Relaxed crystal structures

Ni7Si3 (C2/m), relaxed in revTPSS:
{"group": "C2/m", "cell": {"a": 12.322, "b": 3.59, "c": 4.858, "beta": 103.24}, "sites": [["Ni", "2a", 0, 0, 0], ["Ni", "4i", 0.2058, 0, 0.6351], ["Ni", "4i", 0.3826, 0, 0.1402], ["Ni", "4i", 0.413, 0, 0.659], ["Si", "2c", 0, 0, 0.5], ["Si", "4i", 0.1918, 0, 0.1499]]}
